Crystal record: V6RhSi (Pm-3)

This crystal was modelled from V6RhGa (Pm-3; itself a constructed crystal) by replacing Ga by Si.

We optimised the atoms and lattice with plane-wave r2SCAN in our DFT code, keeping the symmetry. For comparison we relaxed it with the hybrid HSE06 (our DFT code), PBEsol (our DFT code) and the machine-learned potential PET-OMat-S.

Computing times, on virtual CPUs of a shared Intel Xeon server
Method | k-points | One run
r2SCAN (our DFT code) | 8×8×8 | 54 s on 1 CPU
PBEsol (our DFT code) | 8×8×8 | 43 s on 1 CPU
rSCAN (VASP) | 8×8×8 | not given
HISS (our DFT code) | 7×7×7 | 66 s on 6 CPUs
HSE06 (our DFT code) | 7×7×7 | 62 s on 6 CPUs
PET-OMat-S | n/a | under 1 s on 1 CPU
One run is the wall time to compute the 8-atom cell from scratch, at fixed geometry with those k-points, plus any analysis of its bands, orbitals and charges, which differs between methods.

HSE06 tends to make a metal's bands too wide and its moments too large, so a GGA is often nearer to measurement. The density of states is a broadened average over interpolated bands, and can be 20% or more from the value at the Fermi level itself.

Property | r2SCAN | HSE06 | PBEsol | PET-OMat-S
Formation energy (eV/atom) | −0.417 | −0.465 | −0.413 | −0.398
Volume per atom (Å³) | 13.08 | 12.89 | 12.85 | 13.27
Bulk modulus (GPa) | n/a | 231 | 222 | 197
Density of states at E_F (states/eV per atom) | 1.13 | 0.74 | 1.23 | n/a
Shear modulus (GPa) | n/a | 101 | 105 | 91
Debye temperature from elasticity (K) | n/a | 537 | 548 | 512
Highest phonon at Γ (cm⁻¹) | n/a | 335 | 339 | 330

It has no band gap in r2SCAN, and the states at the Fermi level are mainly V d. It has none in HISS or HSE06 either.

At 0 K, r2SCAN finds no imaginary vibration in a supercell of 216 atoms.

The crystal is cubic (Pm-3). Its primitive cell in JSON:
{"lattice_angstrom": [[4.7126, 0.0, 0.0], [0.0, 4.7126, 0.0], [0.0, 0.0, 4.7126]], "species": ["V", "V", "V", "V", "V", "V", "Si", "Rh"], "fractional": [[0.2518, 0.0, 0.5], [0.7482, 0.0, 0.5], [0.5, 0.2518, 0.0], [0.5, 0.7482, 0.0], [0.0, 0.5, 0.2518], [0.0, 0.5, 0.7482], [0.5, 0.5, 0.5], [0.0, 0.0, 0.0]]}